Relaxed structures from a DFT study of pyrrole adsorbed on Si(100)-(2×1), with one Cl on each dimer atom

They can include metastable forms and reference structures, such as a clean host or a free molecule. Learned potentials proposed many of the starting structures, and made any amorphous part.

A slab (C4Cl8H21NSi56), relaxed in r2SCAN+rVV10 with the first 32 atoms held:
90
Lattice="10.8715 0 0 0 10.8715 0 0 0 32" pbc="T T F"
H 0.805 0.805 5.004
H 6.24 0.804 5
H 1.913 1.913 5.004
H 7.35 1.914 5
H 3.523 3.523 5.004
H 8.958 3.522 5
H 4.63 4.63 5.004
H 10.068 4.632 5
H 0.804 6.24 5
H 6.241 6.241 5.004
H 7.348 7.348 5.004
H 1.914 7.35 5
H 3.522 8.958 5
H 8.959 8.959 5.004
H 4.632 10.068 5
H 10.066 10.066 5.004
Si 0 0 5.927
Si 5.436 0 5.927
Si 2.718 2.718 5.927
Si 8.154 2.718 5.927
Si 0 5.436 5.927
Si 5.436 5.436 5.927
Si 2.718 8.154 5.927
Si 8.154 8.154 5.927
Si 4.077 1.359 7.286
Si 9.513 1.359 7.286
Si 1.359 4.077 7.286
Si 6.795 4.077 7.286
Si 4.077 6.795 7.286
Si 9.513 6.795 7.286
Si 1.359 9.513 7.286
Si 6.795 9.513 7.286
Si 8.132 0.022 8.642
Si 5.458 2.696 8.643
Si 10.85 2.74 8.643
Si 8.176 5.414 8.643
Si 2.697 5.457 8.643
Si 0.022 8.132 8.642
Si 5.415 8.175 8.643
Si 2.74 10.85 8.643
Si 1.359 1.36 9.922
Si 4.077 4.076 9.924
Si 6.796 6.795 9.923
Si 9.514 9.514 9.92
Si 6.795 1.36 10.077
Si 9.513 4.077 10.078
Si 1.36 6.795 10.077
Si 4.077 9.513 10.077
Si 0 0.001 11.242
Si 2.72 2.715 11.246
Si 5.437 5.435 11.246
Si 8.158 8.152 11.243
Si 5.436 0.002 11.474
Si 8.155 2.717 11.475
Si 0.001 5.436 11.474
Si 2.716 8.156 11.473
Si 9.581 1.294 12.725
Si 4.01 1.421 12.731
Si 1.423 4.008 12.724
Si 6.731 4.141 12.728
Si 4.141 6.732 12.724
Si 9.453 6.863 12.728
Si 6.866 9.45 12.719
Si 1.292 9.582 12.721
Si 2.216 0.496 13.948
Si 0.508 2.21 13.941
Si 4.934 3.219 13.94
Si 3.223 4.929 13.929
Si 7.656 5.938 13.936
Si 5.948 7.649 13.924
Si 10.374 8.659 13.944
Si 8.661 10.367 13.938
Cl 0.006 2.711 15.874
Cl 5.42 2.73 15.881
Cl 2.705 5.426 15.869
Cl 8.145 5.453 15.877
Cl 0.022 8.193 15.878
Cl 5.46 8.168 15.863
Cl 2.689 10.845 15.88
Cl 8.157 10.868 15.871
H 3.673 7.232 17.891
N 3.094 7.909 18.356
H 1.297 6.77 18.527
H 4.486 9.521 18.503
C 1.786 7.714 18.705
C 3.483 9.176 18.693
C 1.328 8.88 19.276
C 2.402 9.805 19.269
H 2.389 10.815 19.645
H 0.334 9.044 19.658

A slab (C4Cl8H21NSi56), relaxed in r2SCAN+rVV10 with the first 32 atoms held:
90
Lattice="10.8715 0 0 0 10.8715 0 0 0 32" pbc="T T F"
H 0.805 0.805 5.004
H 6.24 0.804 5
H 1.913 1.913 5.004
H 7.35 1.914 5
H 3.523 3.523 5.004
H 8.958 3.522 5
H 4.63 4.63 5.004
H 10.068 4.632 5
H 0.804 6.24 5
H 6.241 6.241 5.004
H 7.348 7.348 5.004
H 1.914 7.35 5
H 3.522 8.958 5
H 8.959 8.959 5.004
H 4.632 10.068 5
H 10.066 10.066 5.004
Si 0 0 5.927
Si 5.436 0 5.927
Si 2.718 2.718 5.927
Si 8.154 2.718 5.927
Si 0 5.436 5.927
Si 5.436 5.436 5.927
Si 2.718 8.154 5.927
Si 8.154 8.154 5.927
Si 4.077 1.359 7.286
Si 9.513 1.359 7.286
Si 1.359 4.077 7.286
Si 6.795 4.077 7.286
Si 4.077 6.795 7.286
Si 9.513 6.795 7.286
Si 1.359 9.513 7.286
Si 6.795 9.513 7.286
Si 8.132 0.022 8.643
Si 5.458 2.696 8.643
Si 10.85 2.739 8.643
Si 8.176 5.414 8.642
Si 2.697 5.457 8.642
Si 0.022 8.132 8.643
Si 5.414 8.176 8.642
Si 2.74 10.851 8.643
Si 1.359 1.36 9.924
Si 4.077 4.075 9.922
Si 6.794 6.794 9.92
Si 9.512 9.513 9.923
Si 6.795 1.359 10.077
Si 9.513 4.076 10.077
Si 1.359 6.794 10.076
Si 4.077 9.513 10.076
Si 0 0.001 11.245
Si 2.716 2.72 11.247
Si 5.436 5.434 11.241
Si 8.15 8.155 11.242
Si 5.436 0 11.474
Si 8.153 2.718 11.474
Si 0.002 5.434 11.473
Si 2.721 8.151 11.472
Si 9.578 1.295 12.727
Si 4.013 1.427 12.725
Si 1.428 4.015 12.731
Si 6.728 4.142 12.724
Si 4.145 6.726 12.72
Si 9.443 6.857 12.717
Si 6.857 9.445 12.726
Si 1.296 9.576 12.723
Si 2.214 0.505 13.931
Si 0.504 2.217 13.94
Si 4.929 3.226 13.94
Si 3.221 4.94 13.949
Si 7.648 5.94 13.935
Si 5.936 7.648 13.94
Si 10.361 8.657 13.921
Si 8.654 10.368 13.935
Cl 2.724 0.005 15.872
Cl 0.016 2.704 15.88
Cl 5.432 2.722 15.873
Cl 8.15 5.44 15.869
Cl 2.745 5.459 15.879
Cl 5.415 8.114 15.874
Cl 10.851 8.134 15.858
Cl 8.166 10.851 15.877
H 1.72 9.031 17.928
N 2.282 8.329 18.376
H 0.835 6.767 18.532
H 4.121 9.4 18.527
C 1.852 7.073 18.708
C 3.602 8.472 18.704
C 2.919 6.4 19.26
C 4.026 7.285 19.256
H 2.901 5.387 19.626
H 5.02 7.081 19.62

A slab (C4Cl8H21NSi56), relaxed in r2SCAN+rVV10 with the first 32 atoms held:
90
Lattice="10.8715 0 0 0 10.8715 0 0 0 32" pbc="T T F"
H 0.805 0.805 5.004
H 6.24 0.804 5
H 1.913 1.913 5.004
H 7.35 1.914 5
H 3.523 3.523 5.004
H 8.958 3.522 5
H 4.63 4.63 5.004
H 10.068 4.632 5
H 0.804 6.24 5
H 6.241 6.241 5.004
H 7.348 7.348 5.004
H 1.914 7.35 5
H 3.522 8.958 5
H 8.959 8.959 5.004
H 4.632 10.068 5
H 10.066 10.066 5.004
Si 0 0 5.927
Si 5.436 0 5.927
Si 2.718 2.718 5.927
Si 8.154 2.718 5.927
Si 0 5.436 5.927
Si 5.436 5.436 5.927
Si 2.718 8.154 5.927
Si 8.154 8.154 5.927
Si 4.077 1.359 7.286
Si 9.513 1.359 7.286
Si 1.359 4.077 7.286
Si 6.795 4.077 7.286
Si 4.077 6.795 7.286
Si 9.513 6.795 7.286
Si 1.359 9.513 7.286
Si 6.795 9.513 7.286
Si 8.132 0.022 8.643
Si 5.457 2.696 8.643
Si 10.85 2.74 8.643
Si 8.176 5.414 8.642
Si 2.696 5.458 8.643
Si 0.022 8.132 8.643
Si 5.414 8.176 8.643
Si 2.74 10.85 8.643
Si 1.36 1.359 9.922
Si 4.076 4.077 9.922
Si 6.794 6.795 9.922
Si 9.513 9.511 9.922
Si 6.793 1.358 10.076
Si 9.513 4.077 10.076
Si 1.359 6.795 10.078
Si 4.076 9.512 10.078
Si 2.718 2.718 11.245
Si 5.435 5.436 11.243
Si 8.154 8.152 11.244
Si 0.002 10.87 11.242
Si 5.434 0 11.475
Si 8.152 2.719 11.47
Si 0.001 5.436 11.474
Si 2.719 8.153 11.477
Si 9.579 1.294 12.717
Si 4.01 1.424 12.728
Si 1.424 4.011 12.726
Si 6.729 4.144 12.721
Si 4.143 6.728 12.728
Si 9.446 6.858 12.726
Si 6.858 9.444 12.723
Si 1.294 9.579 12.727
Si 2.209 0.509 13.939
Si 0.495 2.218 13.939
Si 4.936 3.22 13.938
Si 3.222 4.929 13.939
Si 7.654 5.933 13.943
Si 5.944 7.645 13.939
Si 10.366 8.657 13.935
Si 8.657 10.369 13.927
Cl 2.703 0.015 15.879
Cl 8.161 0.018 15.86
Cl 5.455 2.73 15.868
Cl 10.839 2.716 15.866
Cl 2.723 5.423 15.876
Cl 8.148 5.409 15.868
Cl 5.447 8.147 15.876
Cl 10.853 8.166 15.878
H 7.015 1.33 18.476
C 7.739 2.11 18.645
H 9.472 0.906 18.708
H 6.661 4.012 18.712
N 9.069 1.823 18.787
C 7.591 3.472 18.772
C 9.776 2.974 18.998
C 8.881 4.019 18.995
H 10.844 2.954 19.137
H 9.127 5.057 19.144

A slab (C4Cl8H21NSi56), relaxed in r2SCAN+rVV10 with the first 32 atoms held:
90
Lattice="10.8715 0 0 0 10.8715 0 0 0 32" pbc="T T F"
H 0.805 0.805 5.004
H 6.24 0.804 5
H 1.913 1.913 5.004
H 7.35 1.914 5
H 3.523 3.523 5.004
H 8.958 3.522 5
H 4.63 4.63 5.004
H 10.068 4.632 5
H 0.804 6.24 5
H 6.241 6.241 5.004
H 7.348 7.348 5.004
H 1.914 7.35 5
H 3.522 8.958 5
H 8.959 8.959 5.004
H 4.632 10.068 5
H 10.066 10.066 5.004
Si 0 0 5.927
Si 5.436 0 5.927
Si 2.718 2.718 5.927
Si 8.154 2.718 5.927
Si 0 5.436 5.927
Si 5.436 5.436 5.927
Si 2.718 8.154 5.927
Si 8.154 8.154 5.927
Si 4.077 1.359 7.286
Si 9.513 1.359 7.286
Si 1.359 4.077 7.286
Si 6.795 4.077 7.286
Si 4.077 6.795 7.286
Si 9.513 6.795 7.286
Si 1.359 9.513 7.286
Si 6.795 9.513 7.286
Si 8.132 0.022 8.644
Si 5.458 2.696 8.643
Si 10.85 2.739 8.644
Si 8.177 5.414 8.642
Si 2.697 5.457 8.644
Si 0.022 8.132 8.643
Si 5.415 8.175 8.643
Si 2.74 10.85 8.643
Si 1.36 1.357 9.923
Si 4.078 4.076 9.923
Si 6.797 6.794 9.922
Si 9.512 9.511 9.923
Si 6.794 1.359 10.079
Si 9.512 4.076 10.078
Si 1.359 6.796 10.078
Si 4.078 9.514 10.078
Si 2.719 2.716 11.245
Si 5.44 5.435 11.243
Si 8.154 8.153 11.247
Si 0.002 10.868 11.245
Si 5.436 0 11.478
Si 8.152 2.718 11.476
Si 10.87 5.436 11.473
Si 2.719 8.155 11.473
Si 9.576 1.289 12.722
Si 4.013 1.427 12.73
Si 1.426 4.015 12.72
Si 6.728 4.142 12.73
Si 4.145 6.729 12.717
Si 9.447 6.86 12.728
Si 6.861 9.446 12.73
Si 1.294 9.576 12.73
Si 2.212 0.506 13.939
Si 0.502 2.215 13.924
Si 4.923 3.231 13.941
Si 3.215 4.945 13.936
Si 7.65 5.94 13.941
Si 5.936 7.649 13.941
Si 10.372 8.652 13.947
Si 8.66 10.364 13.943
Cl 2.692 0.023 15.886
Cl 5.409 2.743 15.884
Cl 10.86 2.716 15.862
Cl 8.15 5.444 15.878
Cl 2.713 5.468 15.851
Cl 0.006 8.139 15.876
Cl 5.433 8.142 15.875
Cl 8.161 10.867 15.877
H 10.714 4.735 18.324
H 1.596 2.946 18.414
C 0.859 4.912 18.636
N 1.772 3.894 18.694
C 1.495 6.065 19.034
C 2.982 4.375 19.113
H 1.041 7.04 19.106
H 3.834 3.724 19.215
C 2.84 5.725 19.336
H 3.614 6.392 19.678
